Relaxed point defects in SbAs7Ga8 (C2)

Each is one defect in a periodic cell, named by the atoms that it adds and removes. Nearby atoms may have rearranged, and its site needn't be the most stable one. Unless it was free, the lattice is the bulk crystal's, which may come from another functional.

One As vacancy (As20Ga24Sb3, charge -3), loosely relaxed in r2SCAN:
47
Lattice="6.3981 8.589 0.0003 6.3981 -8.589 0.0003 5.1186 0 -10.2416" pbc="T T T"
Sb 11.371 -8.43 -10.137
Sb 11.525 -2.994 -10.1
Ga 9.541 -1.361 -9.617
Ga 9.469 4.36 -9.542
As 7.689 -2.829 -8.98
As 14.081 -0.005 -8.916
As 7.571 2.921 -8.854
Ga 9.48 -6.8 -8.813
Ga 5.802 -1.467 -8.258
Ga 12.164 1.344 -8.207
Ga 11.693 -4.639 -7.828
As 10.22 -0.024 -7.639
As 10.229 5.74 -7.636
Ga 8.729 -4.558 -7.43
Ga 14.702 -1.41 -6.982
Ga 8.331 1.416 -7.033
As 12.82 -2.851 -6.367
As 6.444 -0.028 -6.37
Ga 4.503 1.634 -6.402
As 12.902 2.895 -6.435
Ga 10.909 4.253 -5.78
Ga 10.873 -1.482 -5.732
As 8.991 -3.006 -5.268
As 9.068 -8.484 -5.198
As 8.969 2.865 -5.089
Ga 7.113 -1.531 -4.537
Ga 13.483 1.416 -4.533
Ga 7.026 4.307 -4.478
As 5.093 2.816 -4.065
As 5.12 -2.876 -3.866
As 11.507 0.026 -3.867
Ga 9.627 -4.332 -3.291
Ga 3.203 -1.378 -3.283
Ga 9.607 1.45 -3.133
As 7.697 -5.73 -2.607
As 7.698 -0.053 -2.614
As 7.68 5.794 -2.612
Ga 5.725 1.374 -2.133
Ga 5.711 -4.376 -1.972
Ga 12.121 -1.424 -1.961
As 10.222 -2.871 -1.333
As 3.822 0.035 -1.331
As 10.249 2.83 -1.125
Ga 8.419 4.417 -0.712
Ga 8.355 -1.397 -0.633
Ga 1.969 1.533 -0.616
Sb 6.388 2.864 -0.043

One As vacancy (As20Ga24Sb3, charge +1), loosely relaxed in r2SCAN:
47
Lattice="6.3981 8.589 0.0003 6.3981 -8.589 0.0003 5.1186 0 -10.2416" pbc="T T T"
Sb 5.152 0.061 -10.216
Sb 11.305 2.924 -10.182
Ga 9.501 -1.366 -9.561
Ga 15.926 1.569 -9.552
Ga 8.925 4.143 -9.479
As 7.682 -2.883 -8.929
As 14.095 0.05 -8.928
Ga 12.558 -4.378 -8.365
Ga 5.713 -1.58 -8.265
Ga 12.183 1.427 -8.234
As 10.415 -5.663 -7.707
As 10.245 0.002 -7.66
As 10.102 5.646 -7.71
Ga 8.416 -4.303 -7.041
Ga 14.739 -1.399 -7.014
Ga 8.356 1.206 -6.751
As 12.865 -2.862 -6.394
As 6.326 -0.067 -6.379
As 12.85 2.876 -6.364
Ga 10.882 -1.486 -5.779
Ga 4.472 1.473 -5.783
Ga 10.877 4.299 -5.817
As 8.977 -8.55 -5.128
As 8.965 -2.856 -5.131
As 8.957 2.882 -5.119
Ga 7.058 -1.462 -4.456
Ga 13.44 1.39 -4.472
Ga 7.027 4.29 -4.482
As 5.09 -2.843 -3.9
As 11.514 -0.032 -3.866
As 5.109 2.873 -3.866
Ga 3.177 -1.412 -3.252
Ga 9.609 -4.247 -3.219
Ga 9.609 1.411 -3.215
As 7.693 -5.674 -2.611
As 7.692 0.022 -2.618
As 7.697 5.74 -2.614
Ga 5.706 -4.328 -2.031
Ga 12.147 -1.516 -1.991
Ga 5.761 1.395 -2.004
As 10.188 -2.872 -1.254
As 3.857 0.009 -1.311
As 10.179 2.887 -1.305
Ga 8.41 -1.289 -0.69
Ga 2.055 1.562 -0.732
Ga 8.304 4.383 -0.664
Sb 6.435 -2.841 -0.022

One As vacancy (As20Ga24Sb3, charge -1), loosely relaxed in r2SCAN:
47
Lattice="6.3981 8.589 0.0003 6.3981 -8.589 0.0003 5.1186 0 -10.2416" pbc="T T T"
Sb 11.311 -8.325 -10.082
Sb 11.491 -3.103 -10.013
Ga 9.526 -1.416 -9.579
Ga 9.519 4.369 -9.57
Ga 15.679 2.015 -9.174
As 7.623 -2.825 -8.988
As 14.08 0.043 -8.923
As 7.711 2.842 -8.896
Ga 5.733 -1.421 -8.237
Ga 12.126 1.326 -8.217
Ga 11.994 -4.849 -7.846
As 10.223 -0.067 -7.638
As 10.22 5.727 -7.634
Ga 8.386 -4.658 -7.434
Ga 14.739 -1.384 -7.023
Ga 8.382 1.402 -7.017
As 12.838 -2.909 -6.379
As 6.467 -0.002 -6.366
As 12.773 2.835 -6.4
Ga 4.736 1.788 -6.068
Ga 10.89 -1.54 -5.769
Ga 10.855 4.26 -5.751
As 9.126 -8.388 -5.277
As 9.009 -3.086 -5.333
As 8.934 2.862 -5.073
Ga 7.12 -1.588 -4.568
Ga 13.488 1.411 -4.525
Ga 7.059 4.367 -4.418
As 5.122 -2.867 -3.87
As 11.506 -0.001 -3.895
As 5.166 2.882 -3.868
Ga 9.604 -4.323 -3.272
Ga 3.259 -1.305 -3.316
Ga 9.571 1.384 -3.187
As 7.704 -5.746 -2.604
As 7.7 -0.144 -2.605
As 7.682 5.934 -2.624
Ga 5.778 1.315 -2.052
Ga 5.737 -4.373 -1.984
Ga 12.072 -1.351 -1.935
As 10.221 -2.861 -1.325
As 3.842 0 -1.311
As 10.176 2.904 -1.293
Ga 8.377 4.491 -0.771
Ga 8.349 -1.451 -0.577
Ga 1.981 1.499 -0.632
Sb 6.427 2.869 -0.039

One As vacancy (As20Ga24Sb3, charge +2, atomic moments summing to 0.4 μB), relaxed in r2SCAN:
47
Lattice="6.3981 8.589 0.0003 6.3981 -8.589 0.0003 5.1186 0 -10.2416" pbc="T T T"
Sb 11.515 -8.552 -10.203
Sb 11.479 2.83 -10.238
Ga 9.605 4.51 -9.656
Ga 9.508 -1.376 -9.556
Ga 15.894 1.556 -9.579
As 7.687 -2.886 -8.926
As 14.086 0.033 -8.925
Ga 5.766 -1.539 -8.241
Ga 12.177 1.384 -8.193
Ga 12.065 -4.24 -8.15
As 10.226 -0.004 -7.659
As 10.227 -5.741 -7.635
As 10.172 5.714 -7.626
Ga 8.327 -4.291 -7.01
Ga 14.719 -1.393 -7.024
Ga 8.347 1.235 -6.772
As 6.338 -0.054 -6.361
As 12.818 2.86 -6.358
As 12.839 -2.833 -6.332
Ga 10.852 -1.455 -5.753
Ga 10.879 4.262 -5.778
Ga 4.448 1.419 -5.749
As 8.953 -2.86 -5.127
As 2.561 -0.002 -5.113
As 8.944 2.889 -5.117
Ga 7.049 -1.478 -4.457
Ga 13.449 1.397 -4.48
Ga 7.025 4.28 -4.455
As 5.1 -2.875 -3.888
As 11.509 0.008 -3.884
As 5.103 2.861 -3.876
Ga 9.61 -4.277 -3.244
Ga 3.185 -1.457 -3.249
Ga 9.589 1.411 -3.226
As 7.704 -5.689 -2.621
As 7.689 -0.001 -2.621
As 7.693 5.731 -2.603
Ga 5.749 1.363 -2.052
Ga 5.715 -4.371 -2.04
Ga 12.172 -1.461 -2.038
As 10.207 -2.793 -1.356
As 3.874 -0.036 -1.329
As 10.193 2.874 -1.325
Ga 1.996 1.41 -0.853
Ga 8.399 -1.286 -0.673
Ga 8.37 4.397 -0.676
Sb 6.435 -2.869 -0.039

One As vacancy (As20Ga24Sb3, charge -2, atomic moments summing to 0.6 μB), loosely relaxed in r2SCAN:
47
Lattice="6.3981 8.589 0.0003 6.3981 -8.589 0.0003 5.1186 0 -10.2416" pbc="T T T"
Sb 11.346 -8.359 -10.095
Sb 11.517 -3.033 -10.062
Ga 9.534 -1.387 -9.589
Ga 9.506 4.366 -9.566
As 7.651 -2.826 -8.982
Ga 15.788 1.951 -8.976
As 14.094 0.033 -8.91
As 7.667 2.876 -8.882
Ga 5.765 -1.44 -8.243
Ga 12.142 1.332 -8.218
Ga 11.889 -4.76 -7.877
As 10.225 -0.05 -7.631
As 10.222 5.734 -7.64
Ga 8.489 -4.612 -7.402
Ga 14.721 -1.395 -6.996
Ga 8.359 1.405 -7.021
As 12.838 -2.889 -6.383
As 6.45 -0.007 -6.368
As 12.814 2.854 -6.408
Ga 4.59 1.731 -6.26
Ga 10.889 -1.528 -5.756
Ga 10.871 4.262 -5.767
As 9.004 -3.056 -5.298
As 9.088 -8.444 -5.226
As 8.954 2.863 -5.077
Ga 7.118 -1.553 -4.56
Ga 13.478 1.401 -4.521
Ga 7.04 4.331 -4.451
As 5.126 2.842 -3.986
As 5.124 -2.871 -3.873
As 11.499 0.002 -3.878
Ga 9.62 -4.337 -3.278
Ga 3.219 -1.357 -3.302
Ga 9.597 1.426 -3.15
As 7.701 -5.742 -2.604
As 7.705 -0.091 -2.614
As 7.67 5.854 -2.611
Ga 5.745 1.34 -2.108
Ga 5.731 -4.367 -1.981
Ga 12.096 -1.384 -1.937
As 10.22 -2.861 -1.331
As 3.834 0.003 -1.327
As 10.225 2.875 -1.19
Ga 8.396 4.447 -0.735
Ga 8.359 -1.404 -0.608
Ga 1.988 1.511 -0.627
Sb 6.406 2.858 -0.051

One As vacancy (As20Ga24Sb3, charge -4, atomic moments summing to 0.6 μB), loosely relaxed in r2SCAN:
47
Lattice="6.3981 8.589 0.0003 6.3981 -8.589 0.0003 5.1186 0 -10.2416" pbc="T T T"
Sb 11.39 -8.464 -10.158
Sb 11.53 -2.973 -10.127
Ga 9.534 -1.369 -9.607
Ga 9.483 4.357 -9.537
Ga 9.591 -6.72 -8.856
As 7.719 -2.874 -8.938
As 14.135 0.025 -8.916
As 7.585 2.913 -8.889
Ga 5.825 -1.479 -8.258
Ga 12.188 1.329 -8.198
Ga 11.642 -4.721 -7.918
As 10.219 -0.024 -7.638
As 10.228 5.746 -7.638
Ga 8.802 -4.62 -7.311
Ga 8.309 1.413 -7.055
Ga 14.682 -1.421 -6.982
Ga 10.8 -6.898 -6.354
As 12.79 -2.887 -6.411
As 6.404 -0.001 -6.37
As 12.889 2.886 -6.418
Ga 10.9 4.249 -5.791
Ga 10.876 -1.485 -5.736
As 8.974 -2.958 -5.213
As 2.639 0.071 -5.17
As 8.947 2.868 -5.128
Ga 7.102 -1.482 -4.532
Ga 13.467 1.407 -4.523
Ga 7.007 4.306 -4.496
As 5.082 2.831 -4.016
As 5.12 -2.868 -3.884
As 11.498 0.022 -3.871
Ga 9.628 -4.299 -3.26
Ga 3.185 -1.403 -3.275
Ga 9.593 1.475 -3.179
As 7.702 -5.725 -2.613
As 7.696 -0.025 -2.605
As 7.679 5.752 -2.609
Ga 5.728 1.393 -2.104
Ga 5.717 -4.359 -1.996
Ga 12.137 -1.436 -1.97
As 10.226 -2.857 -1.308
As 3.827 0.023 -1.333
As 10.262 2.826 -1.2
Ga 8.441 4.397 -0.698
Ga 8.361 -1.365 -0.618
Ga 1.973 1.52 -0.635
Sb 6.4 2.859 -0.018

One Sb vacancy (As21Ga24Sb2, charge +3), relaxed in r2SCAN:
47
Lattice="6.3981 8.589 0.0003 6.3981 -8.589 0.0003 5.1186 0 -10.2416" pbc="T T T"
Ga 9.535 4.352 -9.584
Ga 9.536 -1.309 -9.525
Ga 15.625 1.752 -9.469
As 7.721 -2.861 -8.953
As 14.103 -0.032 -8.939
As 7.669 2.86 -8.894
Ga 12.178 -4.309 -8.233
Ga 12.184 1.366 -8.195
Ga 5.864 -1.733 -7.931
As 10.266 -5.714 -7.622
As 10.245 -0.002 -7.605
As 10.178 5.704 -7.65
Ga 8.323 -4.308 -6.993
Ga 14.716 -1.428 -6.993
Ga 8.359 1.417 -7.009
As 12.821 -2.872 -6.359
As 6.408 0.023 -6.386
As 12.811 2.855 -6.359
Ga 10.881 -1.476 -5.752
Ga 4.451 1.397 -5.751
Ga 10.871 4.253 -5.753
As 8.962 -2.865 -5.121
As 8.96 2.858 -5.123
As 8.96 8.581 -5.121
Ga 7.042 -1.477 -4.492
Ga 13.467 1.4 -4.496
Ga 7.046 4.252 -4.494
As 5.101 -2.872 -3.889
As 11.511 0.029 -3.857
As 5.109 2.853 -3.888
Ga 9.6 -4.306 -3.248
Ga 3.204 -1.429 -3.25
Ga 9.554 1.417 -3.235
As 7.653 -5.711 -2.625
As 7.671 -0.004 -2.639
As 7.737 5.707 -2.601
Ga 12.053 -1.727 -2.314
Ga 5.735 -4.31 -2.013
Ga 5.732 1.367 -2.047
As 10.242 2.863 -1.353
As 10.199 -2.858 -1.289
As 3.814 -0.032 -1.304
Ga 2.29 1.753 -0.778
Ga 8.382 -1.309 -0.718
Ga 8.379 4.357 -0.663
Sb 6.398 -2.829 -0.003
Sb 6.4 2.825 0

One Sb vacancy (As21Ga24Sb2, charge -3), relaxed in r2SCAN:
47
Lattice="6.3981 8.589 0.0003 6.3981 -8.589 0.0003 5.1186 0 -10.2416" pbc="T T T"
Ga 16.491 1.181 -9.997
Ga 9.526 -1.359 -9.562
Ga 9.471 4.395 -9.544
Ga 5.779 -1.199 -8.99
As 14.243 0.051 -9.019
As 7.697 -2.865 -8.938
As 7.684 2.863 -8.899
Ga 12.176 -4.385 -8.159
Ga 12.245 1.332 -8.244
As 10.254 -5.863 -7.79
As 10.333 5.862 -7.765
As 10.251 -0.002 -7.574
Ga 8.382 -4.374 -7.086
Ga 14.756 -1.422 -7.09
Ga 8.316 1.465 -6.992
As 6.382 -0.036 -6.602
As 12.819 2.844 -6.362
As 12.817 -2.831 -6.344
Ga 10.891 4.355 -5.85
Ga 4.503 1.393 -5.83
Ga 10.891 -1.444 -5.63
As 8.957 -2.931 -5.121
As 8.961 2.946 -5.119
As 8.959 8.584 -5.125
Ga 7.024 -1.439 -4.613
Ga 13.417 1.393 -4.415
Ga 7.025 4.351 -4.395
As 5.101 -2.829 -3.902
As 5.1 2.842 -3.882
As 11.539 -0.038 -3.645
Ga 9.531 -4.382 -3.162
Ga 3.157 -1.423 -3.158
Ga 9.604 1.462 -3.245
As 7.667 0 -2.668
As 7.661 -5.864 -2.454
As 7.585 5.855 -2.484
Ga 5.74 -4.383 -2.085
Ga 5.67 1.331 -1.999
As 10.216 -2.87 -1.313
Ga 12.135 -1.212 -1.27
As 10.24 2.861 -1.34
As 3.675 0.049 -1.227
Ga 8.392 -1.359 -0.681
Ga 8.449 4.392 -0.701
Ga 1.436 1.183 -0.242
Sb 6.4 -2.887 -0.001
Sb 6.399 2.874 -0.002

One Sb vacancy (As21Ga24Sb2, charge +1), relaxed in r2SCAN:
47
Lattice="6.3981 8.589 0.0003 6.3981 -8.589 0.0003 5.1186 0 -10.2416" pbc="T T T"
Ga 16.035 1.45 -9.602
Ga 9.468 4.346 -9.6
Ga 9.52 -1.332 -9.533
As 14.146 -0.009 -8.969
As 7.65 -2.808 -8.948
As 7.627 2.802 -8.926
Ga 5.685 -1.38 -8.447
Ga 12.182 -4.347 -8.206
Ga 12.206 1.366 -8.218
As 10.251 -5.741 -7.663
As 10.217 5.744 -7.718
As 10.247 -0.004 -7.588
Ga 8.301 -4.309 -7.048
Ga 14.722 -1.442 -7.037
Ga 8.321 1.428 -7.004
As 6.371 -0.009 -6.475
As 12.811 2.856 -6.363
As 12.816 -2.863 -6.348
Ga 4.462 1.403 -5.774
Ga 10.885 4.3 -5.796
Ga 10.886 -1.473 -5.695
As 8.963 -2.902 -5.122
As 8.961 2.901 -5.123
As 8.96 8.57 -5.121
Ga 7.038 -1.475 -4.553
Ga 13.461 1.412 -4.464
Ga 7.032 4.295 -4.453
As 5.108 -2.864 -3.9
As 5.109 2.855 -3.882
As 11.552 -0.006 -3.772
Ga 9.618 -4.309 -3.19
Ga 3.202 -1.442 -3.206
Ga 9.594 1.423 -3.243
As 7.669 -0.005 -2.658
As 7.679 -5.758 -2.558
As 7.701 5.746 -2.539
Ga 5.747 -4.35 -2.044
Ga 5.706 1.363 -2.025
Ga 12.243 -1.382 -1.808
As 10.276 -2.807 -1.295
As 3.766 -0.008 -1.275
As 10.285 2.819 -1.334
Ga 8.399 -1.334 -0.715
Ga 1.824 1.39 -0.621
Ga 8.445 4.354 -0.648
Sb 6.4 -2.852 -0.004
Sb 6.4 2.853 -0.003

One Sb vacancy (As21Ga24Sb2, charge -1), relaxed in r2SCAN:
47
Lattice="6.3981 8.589 0.0003 6.3981 -8.589 0.0003 5.1186 0 -10.2416" pbc="T T T"
Ga 16.151 1.031 -9.983
Ga 9.583 -1.368 -9.551
Ga 9.516 4.428 -9.576
As 14.095 -0.015 -8.972
As 7.711 -2.816 -8.938
As 7.71 2.825 -8.909
Ga 5.972 -1.017 -8.667
Ga 12.184 -4.442 -8.196
Ga 12.188 1.357 -8.206
As 10.269 -5.947 -7.854
As 10.376 5.944 -7.821
As 10.222 0.001 -7.573
Ga 8.381 -4.421 -7.119
Ga 14.749 -1.444 -7.071
Ga 8.345 1.513 -6.945
As 12.805 -2.866 -6.371
As 6.448 0.024 -6.419
As 12.822 2.859 -6.356
Ga 10.93 4.414 -5.874
Ga 4.477 1.393 -5.817
Ga 10.857 -1.501 -5.698
As 8.96 -3.005 -5.12
As 8.959 3.061 -5.124
As 8.959 8.569 -5.124
Ga 7.06 -1.503 -4.541
Ga 13.444 1.4 -4.425
Ga 6.982 4.41 -4.381
As 5.113 -2.874 -3.877
As 5.097 2.856 -3.888
As 11.472 0.031 -3.822
Ga 9.57 1.519 -3.295
Ga 3.167 -1.451 -3.179
Ga 9.542 -4.417 -3.123
As 7.696 0.002 -2.671
As 7.654 -5.953 -2.38
As 7.531 5.949 -2.44
Ga 5.735 -4.444 -2.047
Ga 5.725 1.352 -2.037
Ga 11.955 -1.011 -1.578
As 10.21 -2.811 -1.306
As 3.822 -0.027 -1.274
As 10.201 2.837 -1.335
Ga 8.338 -1.362 -0.69
Ga 8.397 4.437 -0.675
Ga 1.765 1.015 -0.263
Sb 6.403 -2.935 -0.002
Sb 6.398 2.866 -0.004

One Sb vacancy (As21Ga24Sb2, charge +2, atomic moments summing to 0.4 μB), relaxed in r2SCAN:
47
Lattice="6.3981 8.589 0.0003 6.3981 -8.589 0.0003 5.1186 0 -10.2416" pbc="T T T"
Ga 9.501 4.342 -9.591
Ga 9.535 -1.323 -9.526
Ga 15.773 1.638 -9.517
As 7.694 -2.84 -8.959
As 14.11 -0.031 -8.95
As 7.651 2.833 -8.896
Ga 12.181 -4.326 -8.213
Ga 5.773 -1.568 -8.182
Ga 12.192 1.368 -8.205
As 10.185 5.713 -7.678
As 10.257 -5.719 -7.629
As 10.248 -0.004 -7.594
Ga 8.306 -4.303 -7.025
Ga 14.717 -1.437 -7.009
Ga 8.344 1.419 -6.998
As 6.393 0.007 -6.424
As 12.812 2.855 -6.363
As 12.818 -2.869 -6.349
Ga 4.46 1.399 -5.758
Ga 10.881 4.275 -5.776
Ga 10.882 -1.477 -5.723
As 8.962 -2.887 -5.122
As 8.959 2.883 -5.123
As 8.959 8.578 -5.122
Ga 7.041 -1.48 -4.522
Ga 13.459 1.404 -4.485
Ga 7.036 4.273 -4.469
As 5.105 -2.87 -3.898
As 5.107 2.854 -3.883
As 11.527 0.012 -3.82
Ga 9.615 -4.3 -3.216
Ga 3.207 -1.437 -3.234
Ga 9.57 1.418 -3.246
As 7.669 -0.005 -2.651
As 7.668 -5.723 -2.609
As 7.732 5.719 -2.576
Ga 12.149 -1.564 -2.066
Ga 5.74 -4.329 -2.034
Ga 5.722 1.368 -2.039
As 10.26 2.843 -1.354
As 10.229 -2.837 -1.285
As 3.807 -0.032 -1.294
Ga 8.385 -1.323 -0.72
Ga 2.115 1.61 -0.72
Ga 8.409 4.35 -0.658
Sb 6.4 -2.847 -0.003
Sb 6.399 2.834 -0.002

One Sb vacancy (As21Ga24Sb2, charge -2, atomic moments summing to 0.6 μB), loosely relaxed in r2SCAN:
47
Lattice="6.3981 8.589 0.0003 6.3981 -8.589 0.0003 5.1186 0 -10.2416" pbc="T T T"
Ga 16.337 1.097 -9.984
Ga 9.548 -1.36 -9.561
Ga 9.491 4.41 -9.562
As 14.18 0.022 -8.996
As 7.706 -2.844 -8.937
As 7.694 2.843 -8.91
Ga 5.88 -1.097 -8.802
Ga 12.184 -4.409 -8.18
Ga 12.222 1.342 -8.228
As 10.269 -5.904 -7.816
As 10.349 5.897 -7.79
As 10.241 -0.004 -7.577
Ga 8.387 -4.392 -7.099
Ga 14.751 -1.433 -7.078
Ga 8.333 1.486 -6.978
As 6.418 -0.004 -6.506
As 12.814 -2.85 -6.355
As 12.823 2.854 -6.365
Ga 10.907 4.377 -5.861
Ga 4.49 1.393 -5.816
Ga 10.878 -1.471 -5.665
As 8.96 -2.959 -5.119
As 8.959 2.993 -5.122
As 8.959 8.576 -5.124
Ga 7.04 -1.471 -4.576
Ga 13.427 1.396 -4.428
Ga 7.007 4.373 -4.389
As 5.105 -2.853 -3.892
As 5.095 2.85 -3.879
As 11.502 -0.004 -3.735
Ga 9.584 1.488 -3.262
Ga 3.164 -1.437 -3.171
Ga 9.532 -4.395 -3.144
As 7.679 -0.003 -2.666
As 7.562 5.898 -2.467
As 7.65 -5.909 -2.423
Ga 5.735 -4.408 -2.063
Ga 5.694 1.339 -2.015
Ga 12.045 -1.096 -1.443
As 10.212 -2.841 -1.311
As 3.738 0.016 -1.251
As 10.223 2.849 -1.333
Ga 8.369 -1.358 -0.681
Ga 8.425 4.414 -0.692
Ga 1.581 1.089 -0.26
Sb 6.4 -2.904 0
Sb 6.399 2.87 -0.003

One Sb vacancy (As21Ga24Sb2, charge -4, atomic moments summing to 0.6 μB), relaxed in r2SCAN:
47
Lattice="6.3981 8.589 0.0003 6.3981 -8.589 0.0003 5.1186 0 -10.2416" pbc="T T T"
Ga 16.541 1.094 -9.89
Ga 9.498 -1.367 -9.58
Ga 9.452 4.385 -9.539
As 14.22 0.039 -8.983
As 7.642 -2.835 -8.942
Ga 5.671 -1.114 -8.941
As 7.657 2.821 -8.944
Ga 12.181 -4.393 -8.171
Ga 12.231 1.325 -8.247
As 10.244 -5.835 -7.753
As 10.303 5.834 -7.737
As 10.229 -0.004 -7.607
Ga 8.371 -4.335 -7.098
Ga 14.738 -1.438 -7.068
Ga 8.297 1.458 -7.006
As 6.377 -0.027 -6.529
As 12.814 2.857 -6.385
As 12.802 -2.842 -6.342
Ga 4.502 1.42 -5.797
Ga 10.876 4.343 -5.845
Ga 10.872 -1.428 -5.668
As 8.957 -2.917 -5.12
As 2.561 -0.001 -5.125
As 8.961 2.915 -5.121
Ga 7.041 -1.424 -4.575
Ga 13.417 1.417 -4.449
Ga 7.041 4.339 -4.401
As 5.115 -2.841 -3.902
As 5.104 2.856 -3.859
As 11.543 -0.031 -3.715
Ga 3.176 -1.437 -3.18
Ga 9.623 1.458 -3.234
Ga 9.544 -4.341 -3.147
As 7.688 -0.002 -2.636
As 7.673 -5.838 -2.493
As 7.618 5.827 -2.511
Ga 5.735 -4.394 -2.073
Ga 5.686 1.327 -1.995
As 10.272 -2.836 -1.308
Ga 12.245 -1.126 -1.315
As 3.699 0.039 -1.263
As 10.266 2.817 -1.296
Ga 8.418 -1.366 -0.664
Ga 8.468 4.381 -0.706
Ga 1.382 1.098 -0.352
Sb 6.4 -2.882 -0.002
Sb 6.4 2.878 0

One Ga vacancy (As21Ga23Sb3, charge -3), relaxed in r2SCAN:
47
Lattice="6.3981 8.589 0.0003 6.3981 -8.589 0.0003 5.1186 0 -10.2416" pbc="T T T"
Sb 11.516 -2.907 -10.229
Ga 9.51 -1.305 -9.684
Ga 16.03 1.432 -9.594
Ga 9.403 4.327 -9.509
As 7.616 2.741 -9.049
As 7.686 -2.834 -8.94
As 14.105 0.002 -8.932
Ga 5.735 -1.409 -8.323
Ga 12.274 -4.4 -8.193
Ga 12.16 1.363 -8.25
As 10.237 -5.723 -7.655
As 10.19 0.002 -7.666
As 10.234 5.741 -7.657
Ga 8.305 1.521 -7.064
Ga 8.32 -4.298 -7.05
Ga 14.73 -1.433 -7.003
As 6.42 0.011 -6.384
As 12.799 2.847 -6.392
As 12.795 -2.85 -6.336
Ga 10.852 -1.415 -5.764
Ga 4.462 1.413 -5.767
Ga 10.868 4.29 -5.781
As 8.957 -2.873 -5.133
As 15.341 0.001 -5.104
As 8.967 2.858 -5.092
Ga 7.04 -1.447 -4.498
Ga 13.461 1.496 -4.421
Ga 7.035 4.271 -4.449
As 5.101 -2.865 -3.888
As 11.527 -0.002 -3.859
As 5.085 2.849 -3.857
Ga 9.476 -4.365 -3.207
Ga 3.234 -1.394 -3.152
Ga 9.616 1.431 -3.191
As 7.702 -0.009 -2.603
As 7.688 5.744 -2.598
As 7.726 -5.878 -2.432
Ga 5.825 -4.407 -2.089
Ga 5.654 1.266 -2.014
Ga 12.14 -1.444 -1.903
As 10.228 -2.899 -1.316
As 3.632 0.123 -1.285
As 10.256 2.874 -1.29
Ga 8.405 -1.379 -0.673
Ga 8.396 4.377 -0.676
Sb 0.296 0.208 -0.109
Sb 6.35 2.865 -0.033

One interstitial As atom (As22Ga24Sb3, charge +1), relaxed in r2SCAN:
49
Lattice="6.3981 8.589 0.0003 6.3981 -8.589 0.0003 5.1186 0 -10.2416" pbc="T T T"
Ga 9.623 -1.222 -9.534
Ga 15.983 1.433 -9.491
Ga 9.388 4.36 -9.506
As 14.085 0.017 -8.923
As 7.575 2.857 -8.898
As 7.992 -2.754 -8.515
Ga 12.082 -4.355 -8.244
Ga 5.836 -1.571 -8.229
Ga 12.275 1.479 -8.177
As 10.215 -5.777 -7.584
As 10.261 0.148 -7.646
As 10.224 5.713 -7.646
Ga 14.703 -1.451 -7.038
Ga 8.27 1.44 -7.009
Ga 8.453 -4.322 -6.746
As 12.72 -2.822 -6.463
As 6.4 -0.044 -6.357
As 12.831 2.948 -6.32
Ga 10.84 -1.367 -5.8
Ga 4.445 1.333 -5.751
Ga 10.828 4.299 -5.755
As 8.871 2.927 -5.154
As 15.304 -0.04 -5.12
As 9.026 -2.812 -4.965
Ga 6.877 4.231 -4.66
Ga 7.026 -1.47 -4.46
Ga 13.441 1.444 -4.484
As 11.382 0.193 -3.974
As 5.06 -2.878 -3.86
As 5.031 2.825 -3.896
Ga 9.446 1.528 -3.26
Ga 3.122 -1.47 -3.21
Ga 9.616 -4.27 -3.123
As 7.384 5.874 -2.964
As 7.72 -5.719 -2.609
As 7.662 -0.002 -2.606
Ga 11.924 -1.292 -2.171
Ga 5.786 -4.355 -2.054
Ga 5.657 1.274 -2.122
As 10.196 -2.822 -1.261
As 3.744 -0.03 -1.304
As 10.382 2.744 -1.294
Ga 8.369 -1.313 -0.667
Ga 1.959 1.543 -0.667
As 7.022 5.157 -0.712
Ga 9.128 4.39 -0.163
Sb 6.196 2.761 -0.056
Sb 6.384 -2.845 -0.026
Sb 6.433 8.525 -0.017

One interstitial As atom (As22Ga24Sb3, charge +3), loosely relaxed in r2SCAN:
49
Lattice="6.3981 8.589 0.0003 6.3981 -8.589 0.0003 5.1186 0 -10.2416" pbc="T T T"
Sb 11.516 2.802 -10.234
Ga 9.539 -1.301 -9.604
Ga 15.862 1.568 -9.528
Ga 9.277 4.12 -9.45
As 7.724 -2.818 -8.905
As 14.057 0.069 -8.896
As 7.476 2.712 -8.854
Ga 12.097 -4.323 -8.191
Ga 5.885 -1.377 -8.088
Ga 12.144 1.375 -8.102
As 10.233 5.744 -7.665
As 10.192 -5.714 -7.616
As 10.175 0.003 -7.649
Ga 8.331 -4.263 -6.993
Ga 14.688 -1.397 -7.041
Ga 8.323 1.414 -6.938
As 12.807 -2.846 -6.377
As 12.834 2.905 -6.353
As 6.416 0.043 -6.233
Ga 10.857 -1.448 -5.814
Ga 4.433 1.424 -5.752
Ga 10.902 4.258 -5.736
As 8.979 -2.848 -5.091
As 8.947 2.917 -5.124
As 8.966 8.563 -5.123
Ga 13.508 1.448 -4.511
Ga 7.024 4.296 -4.503
Ga 7.064 -1.473 -4.412
As 11.477 0.132 -4.035
As 5.096 -2.855 -3.875
As 5.13 2.862 -3.9
Ga 9.621 -4.351 -3.264
Ga 3.208 -1.418 -3.209
Ga 9.563 1.477 -3.25
As 7.707 -5.725 -2.605
As 7.743 -0.005 -2.584
As 7.662 5.752 -2.599
Ga 12.108 -1.304 -2.255
Ga 5.759 1.354 -2.099
Ga 5.762 -4.35 -2.048
As 10.218 -2.83 -1.334
As 3.855 0.023 -1.334
As 10.284 2.839 -1.335
Ga 2.02 1.489 -0.737
Ga 8.516 4.355 -0.67
Ga 8.381 -1.275 -0.597
Sb 6.401 -2.858 -0.014
Sb 12.752 0.035 0.001
As 6.074 5.693 -0.024
